Relaxed structures: Zn3PBrI2

One point defect at a time was put into Zn3PBrI2: I vacancy (2-fold site); I vacancy (3-fold site). The perfect cell has 28 atoms. Its lattice was held, and the atoms relaxed.

Zn3PBrI2 (Pm), relaxed in HSE06:
{"group": "Pm", "cell": {"a": 6.947, "b": 4.119, "c": 7.164, "beta": 90.15}, "sites": [["Br", "1b", 0.8993, 0.5, 0.7975], ["I", "1a", 0.3772, 0, 0.9425], ["I", "1b", 0.3742, 0.5, 0.4599], ["P", "1a", 0.8754, 0, 0.2982], ["Zn", "1a", 0.0023, 0, 0], ["Zn", "1a", 0.5436, 0, 0.2707], ["Zn", "1b", 0.9683, 0.5, 0.4177]]}

Zn3PBrI2 (Pm), relaxed in r2SCAN+D3(BJ)-ATM:
{"group": "Pm", "cell": {"a": 6.828, "b": 4.071, "c": 7.053, "beta": 90.2}, "sites": [["Br", "1b", 0.8906, 0.5, 0.796], ["I", "1a", 0.3801, 0, 0.9382], ["I", "1b", 0.3759, 0.5, 0.4637], ["P", "1a", 0.8776, 0, 0.2993], ["Zn", "1a", 0.0017, 0, 0.9985], ["Zn", "1a", 0.5441, 0, 0.271], ["Zn", "1b", 0.9703, 0.5, 0.4197]]}

A neutral I vacancy (2-fold site) in Zn3PBrI2 (Pm), 28-atom cell, spin-polarized, relaxed in HSE06:
27
Lattice="-6.9121 0 -7.1787 6.9817 0 -7.1485 -6.9469 -8.2371 -0.0151" pbc="T T T"
Zn -3.125 -4.088 -12.311
P -0.864 0 -12.292
Zn -7.097 -6.205 -11.496
Zn -0.15 -2.032 -11.481
I -4.311 -6.183 -10.974
I -4.275 -2.041 -11.002
Br -7.557 -6.229 -8.617
Br -0.604 -6.157 -8.609
Br -0.61 -2.008 -8.602
I -4.277 -4.24 -7.525
I 2.67 -3.997 -7.51
I -4.199 0 -7.512
Zn -6.831 0 -7.207
Zn -0.503 0 -7.18
Zn -6.881 -4.114 -7.147
Zn 0.065 -4.123 -7.132
Zn 3.717 0 -5.71
Zn -3.16 -4.149 -5.147
Zn -3.139 0 -5.085
P -7.795 -4.134 -5.029
P -0.848 -4.104 -5.014
P -0.82 0 -4.925
Zn -7.026 -6.153 -4.182
Zn -0.079 -2.084 -4.167
I -4.31 -6.196 -3.838
I -4.345 -2.054 -3.81
Br -0.639 -2.08 -1.446

A neutral I vacancy (2-fold site) in Zn3PBrI2 (Pm), 28-atom cell, spin-polarized, relaxed in PBEsol:
27
Lattice="-6.7761 0 -7.0197 6.8438 0 -6.9897 -6.8099 -8.1095 -0.015" pbc="T T T"
Zn -3.069 -4.055 -12.054
P -0.931 0 -12.021
Zn -6.981 -6.123 -11.207
Zn -0.171 -1.986 -11.192
I -4.237 -6.107 -10.739
I -4.171 -2.012 -10.736
Br -7.412 -6.137 -8.451
Br -0.65 -6.054 -8.428
Br -0.602 -1.973 -8.436
I -4.161 -4.169 -7.417
I 2.649 -3.941 -7.402
I -4.126 0 -7.416
Zn -6.732 -4.067 -7.002
Zn 0.078 -4.043 -6.987
Zn -6.709 0 -7.041
Zn -0.268 0 -6.99
Zn 3.525 0 -5.517
Zn -3.103 -4.055 -5.05
Zn -3.055 0 -5.038
P -7.631 -4.073 -4.905
P -0.821 -4.036 -4.89
P -0.772 0 -4.789
Zn -6.892 -6.053 -4.024
Zn -0.082 -2.056 -4.009
I -4.205 -6.098 -3.731
I -4.271 -2.003 -3.734
Br -0.684 -2.055 -1.423

A neutral I vacancy (2-fold site) in Zn3PBrI2 (Pm), 28-atom cell, spin-polarized, relaxed in r2SCAN:
27
Lattice="-6.8458 0 -7.1204 6.9154 0 -7.0911 -6.8806 -8.1797 -0.0147" pbc="T T T"
Zn -3.088 -4.069 -12.207
P -0.871 0 -12.19
Zn -7.03 -6.165 -11.402
Zn -0.149 -2.015 -11.387
I -4.266 -6.149 -10.873
I -4.217 -2.019 -10.907
Br -7.513 -6.181 -8.557
Br -0.629 -6.114 -8.548
Br -0.632 -1.999 -8.542
I -4.221 -4.206 -7.475
I 2.66 -3.974 -7.46
I -4.157 0 -7.466
Zn -6.815 -4.085 -7.09
Zn 0.065 -4.094 -7.076
Zn -6.776 0 -7.144
Zn -0.479 0 -7.12
Zn 3.666 0 -5.662
Zn -3.123 -4.111 -5.101
Zn -3.094 0 -5.056
P -7.711 -4.106 -4.983
P -0.83 -4.074 -4.968
P -0.795 0 -4.882
Zn -6.953 -6.11 -4.141
Zn -0.073 -2.07 -4.126
I -4.252 -6.16 -3.801
I -4.301 -2.031 -3.767
Br -0.664 -2.066 -1.442

A neutral I vacancy (2-fold site) in Zn3PBrI2 (Pm), 28-atom cell, spin-polarized, relaxed in r2SCAN+D3(BJ)-ATM:
27
Lattice="-6.7907 0 -7.0653 6.8649 0 -7.0412 -6.8278 -8.1426 -0.012" pbc="T T T"
Zn -3.062 -4.064 -12.109
P -0.887 0 -12.106
Zn -6.984 -6.143 -11.299
Zn -0.156 -1.999 -11.287
I -4.23 -6.131 -10.775
I -4.164 -2.006 -10.813
Br -7.466 -6.151 -8.504
Br -0.651 -6.086 -8.491
Br -0.638 -1.991 -8.492
I -4.174 -4.181 -7.432
I 2.654 -3.962 -7.42
I -4.119 0 -7.427
Zn -6.723 0 -7.095
Zn -0.412 0 -7.069
Zn -6.761 -4.067 -7.046
Zn 0.066 -4.076 -7.034
Zn 3.601 0 -5.641
Zn -3.099 -4.078 -5.056
Zn -3.059 0 -5.027
P -7.641 -4.09 -4.939
P -0.814 -4.053 -4.927
P -0.767 0 -4.843
Zn -6.89 -6.081 -4.086
Zn -0.062 -2.061 -4.074
I -4.201 -6.136 -3.76
I -4.267 -2.011 -3.722
Br -0.689 -2.057 -1.438

A neutral I vacancy (3-fold site) in Zn3PBrI2 (Pm), 28-atom cell, spin-polarized, relaxed in HSE06:
27
Lattice="-6.9121 0 -7.1787 6.9817 0 -7.1485 -6.9469 -8.2371 -0.0151" pbc="T T T"
Zn -2.985 -4.704 -12.509
P -0.855 -0.039 -12.167
Zn -7.582 -6.178 -11.26
Zn -0.144 -2.073 -11.278
I -4.314 -2.222 -11.116
Br -7.589 -6.178 -8.638
Br -0.683 -6.178 -8.582
Br -0.663 -2.083 -8.582
I -11.261 -8.222 -7.591
I -4.278 -8.218 -7.635
I -4.278 -4.137 -7.635
I 2.632 -4.133 -7.561
Zn -6.858 -4.06 -7.163
Zn 0.032 -8.173 -7.123
Zn 0.032 -4.183 -7.123
Zn 0.089 -0.058 -7.148
Zn -9.967 -7.651 -5.36
Zn -3.195 -3.959 -5.248
Zn 3.752 -0.16 -5.233
P -7.731 -8.205 -5.019
P -7.731 -4.15 -5.019
P -0.89 -4.08 -5.003
Zn -6.942 -6.178 -4.236
Zn -0.179 -2.046 -4.115
I -4.348 -1.896 -3.952
I -4.235 -6.178 -3.888
Br -0.697 -2.035 -1.418

A neutral I vacancy (3-fold site) in Zn3PBrI2 (Pm), 28-atom cell, spin-polarized, relaxed in PBEsol:
27
Lattice="-6.7761 0 -7.0197 6.8438 0 -6.9897 -6.8099 -8.1095 -0.015" pbc="T T T"
Zn -6.716 -8.07 -14.007
Zn -2.952 -4.672 -12.223
P -0.822 -0.05 -11.899
Zn -7.427 -6.082 -11.02
Zn -0.132 -2.046 -10.987
I -4.211 -2.206 -10.869
Br -7.506 -6.082 -8.43
Br -0.693 -6.082 -8.419
Br -0.697 -2.04 -8.397
I -4.188 -8.086 -7.516
I -4.188 -4.078 -7.516
I 2.62 -4.052 -7.452
I -4.19 -0.003 -7.467
Zn 0.06 -4.094 -6.987
Zn -6.73 -4.029 -6.989
Zn 0.08 -0.026 -6.974
Zn -9.796 -7.492 -5.234
Zn -3.136 -3.908 -5.147
Zn 3.674 -0.147 -5.132
P -7.587 -8.069 -4.868
P -7.587 -4.095 -4.868
P -0.856 -4.005 -4.894
Zn -6.804 -6.082 -4.046
Zn -0.166 -2.009 -3.983
I -4.244 -1.849 -3.864
I -4.127 -6.082 -3.78
Br -0.731 -2.015 -1.392

A neutral I vacancy (3-fold site) in Zn3PBrI2 (Pm), 28-atom cell, spin-polarized, relaxed in r2SCAN:
27
Lattice="-6.8458 0 -7.1204 6.9154 0 -7.0911 -6.8806 -8.1797 -0.0147" pbc="T T T"
Zn -2.955 -4.722 -12.406
P -0.833 -0.042 -12.073
Zn -7.498 -6.135 -11.188
Zn -0.142 -2.064 -11.186
I -4.267 -2.199 -11.015
Br -7.554 -6.135 -8.568
Br -0.69 -6.135 -8.531
Br -0.688 -2.063 -8.516
I -4.234 -8.155 -7.586
I -4.234 -4.114 -7.586
I -11.132 -8.178 -7.537
I 2.629 -4.092 -7.507
Zn 0.038 -8.13 -7.076
Zn 0.038 -4.14 -7.076
Zn -6.803 -4.048 -7.096
Zn 0.078 -0.042 -7.081
Zn -9.87 -7.547 -5.315
Zn -3.157 -3.937 -5.207
Zn 3.723 -0.153 -5.193
P -7.661 -8.14 -4.964
P -7.661 -4.13 -4.964
P -0.867 -4.048 -4.968
Zn -6.87 -6.135 -4.168
Zn -0.176 -2.026 -4.081
I -4.302 -1.891 -3.909
I -4.183 -6.135 -3.842
Br -0.722 -2.027 -1.411

A neutral I vacancy (3-fold site) in Zn3PBrI2 (Pm), 28-atom cell, spin-polarized, relaxed in r2SCAN+D3(BJ)-ATM:
27
Lattice="-6.7907 0 -7.0653 6.8649 0 -7.0412 -6.8278 -8.1426 -0.012" pbc="T T T"
Zn -2.961 -4.685 -12.277
P -0.803 -0.042 -11.987
Zn -7.408 -6.107 -11.101
Zn -0.138 -2.058 -11.087
I -4.214 -2.2 -10.933
Br -7.518 -6.107 -8.5
Br -0.701 -6.107 -8.476
Br -0.703 -2.05 -8.458
I -4.197 -8.113 -7.551
I -4.197 -4.101 -7.551
I 2.634 -4.072 -7.475
I -4.194 0.001 -7.487
Zn 0.056 -8.101 -7.039
Zn 0.056 -4.113 -7.039
Zn -6.757 -4.038 -7.04
Zn 0.071 -0.033 -7.028
Zn -9.825 -7.529 -5.236
Zn -3.124 -3.926 -5.178
Zn 3.704 -0.145 -5.166
P -7.608 -8.101 -4.913
P -7.608 -4.113 -4.913
P -0.84 -4.029 -4.934
Zn -6.823 -6.107 -4.103
Zn -0.175 -2.014 -4.034
I -4.251 -1.872 -3.88
I -4.14 -6.107 -3.808
Br -0.74 -2.021 -1.405
